Relaxed structures from a DFT study of these cases:
- bulk wurtzite Al0.67Sc0.33N; ordered alloy with zigzag chains of the rarer cation, stress-free
- bulk rock-salt TiN; stress-free
- a shorted capacitor of wurtzite Al0.67Sc0.33N (0001) between Ti-ended TiN(111) electrodes; 16 cation planes thick, ordered alloy with zigzag chains of the rarer cation, rock-salt TiN strained to fit the film, abrupt single-domain model

They can include metastable forms, forms that only their symmetry keeps from distorting, and reference structures, such as a clean host or a free molecule. Many lattices were held, and may come from another functional. Learned potentials proposed many of the starting structures, and made any amorphous part.

A periodic stack of film and electrode (32 Al, 60 N, 16 Sc and 16 Ti atoms), relaxed in r2SCAN+rVV10 with its third lattice vector free:
124
Lattice="5.6364 0 0 -2.8182 4.9051 0 0.1937 0.0155 49.8258" pbc="T T T"
N 2.947 1.845 1.749
N 0.131 3.067 1.751
N 5.481 0.003 2.08
Sc 1.968 0.003 2.235
Al -0.944 1.695 2.439
Al 1.875 3.216 2.44
N 4.607 1.802 4.296
N 1.79 3.106 4.297
N 2.053 0.002 4.42
Sc 5.595 0.002 4.758
Al 2.834 1.671 4.904
Al 0.015 3.238 4.904
N 2.903 1.774 6.778
N 0.084 3.13 6.777
N 2.679 4.904 6.934
Sc -0.881 4.905 7.313
Al 4.687 1.674 7.375
Al 1.869 3.229 7.375
N 4.61 1.777 9.257
N 1.792 3.124 9.256
N -0.798 4.903 9.462
Sc 2.748 4.903 9.799
Al 2.832 1.682 9.872
Al 0.014 3.218 9.872
N 2.91 1.781 11.75
N 0.092 3.117 11.75
N 2.673 4.901 11.948
Sc -0.869 4.902 12.276
Al 4.686 1.68 12.367
Al 1.867 3.218 12.367
N 4.609 1.78 14.243
N 1.791 3.117 14.244
N -0.791 4.901 14.429
Sc 2.754 4.901 14.767
Al 2.832 1.677 14.856
Al 0.014 3.22 14.856
N 2.908 1.777 16.732
N 0.089 3.118 16.733
N 2.674 4.9 16.919
Al 4.686 1.676 17.344
Al 1.867 3.219 17.343
Sc -0.872 4.9 17.259
N 4.611 1.777 19.22
N 1.792 3.118 19.22
N -0.792 4.9 19.41
Sc 2.754 4.9 19.748
Al 2.834 1.676 19.831
Al 0.015 3.219 19.832
N 2.911 1.778 21.707
N 0.093 3.119 21.708
N 2.677 4.901 21.899
Sc -0.868 4.901 22.234
Al 4.688 1.678 22.319
Al 1.87 3.219 22.319
N 4.612 1.78 24.194
N 1.794 3.118 24.194
N -0.788 4.901 24.385
Sc 2.756 4.902 24.716
Al 2.837 1.679 24.805
Al 0.018 3.219 24.806
N 2.915 1.78 26.681
N 0.097 3.119 26.681
N 2.679 4.902 26.863
Sc -0.868 4.902 27.201
Al 4.693 1.676 27.29
Al 1.875 3.223 27.29
N 4.62 1.776 29.166
N 1.802 3.123 29.166
N -0.787 4.902 29.349
Sc 2.764 4.902 29.702
Al 2.84 1.677 29.771
Al 0.022 3.223 29.771
N 2.918 1.776 31.646
N 0.1 3.123 31.645
N 2.69 4.902 31.861
Sc -0.851 4.902 32.194
Al 4.694 1.686 32.261
Al 1.875 3.212 32.262
N 4.613 1.796 34.133
N 1.794 3.105 34.134
N -0.767 4.903 34.354
Sc 2.757 4.903 34.625
Al 2.848 1.686 34.766
Al 0.029 3.214 34.766
N 2.923 1.809 36.651
N 0.104 3.095 36.652
N 2.625 4.906 36.722
Al 4.701 1.649 37.243
Al 1.883 3.255 37.239
Sc -0.904 4.905 37.182
Ti 1.974 4.9 39.741
Ti 3.324 2.432 39.787
Ti 0.518 2.478 39.787
Ti -0.877 4.905 39.958
N 0.516 0.834 41.015
N 3.371 0.819 41.016
N -0.893 3.256 41.021
N 1.934 3.276 41.007
Ti 1.938 1.646 42.258
Ti 4.756 1.639 42.252
Ti 0.534 4.09 42.256
Ti 3.339 4.093 42.258
N -0.884 4.912 43.538
N 0.527 2.458 43.552
N 3.342 2.457 43.557
N 1.935 4.91 43.557
Ti 0.53 0.82 44.843
Ti 3.334 0.812 44.842
Ti -0.884 3.284 44.84
Ti 1.927 3.272 44.837
N 4.741 1.642 46.05
N 1.948 1.634 46.092
N 0.51 4.083 46.086
N 3.341 4.123 46.067
Ti 1.92 4.918 47.246
Ti 0.514 2.434 47.256
Ti 3.354 2.523 47.261
Ti -0.875 4.911 47.333
N 4.729 1.801 48.912
N 1.904 3.134 48.886
N 2.159 0.017 49.55
Sc 5.726 0.017 49.745
Al 2.977 1.681 49.726
Al 0.153 3.253 49.731
